Relaxed surfaces of Ni2Pd3 (P-3m1)

Miller indices refer to the conventional cell with roughly a = 2.7 Å, c = 10.7 Å. A slab's termination, or an adsorbate's site, needn't be the most stable one. Unless it was free, the lattice is the bulk crystal's, which may come from another functional.

A (0001) slab (4 Ni and 6 Pd atoms), relaxed in r2SCAN:
10
Lattice="2.7107 0 0 -1.3554 2.3476 0 0 0 33.2398" pbc="T T F"
Pd 0 1.565 7.164
Ni 1.355 0.783 9.19
Pd 0 0 11.285
Ni 0 1.565 13.39
Pd 1.355 0.783 15.436
Pd 0 1.565 17.804
Ni 1.355 0.783 19.85
Pd 0 0 21.955
Ni 0 1.565 24.05
Pd 1.355 0.783 26.075
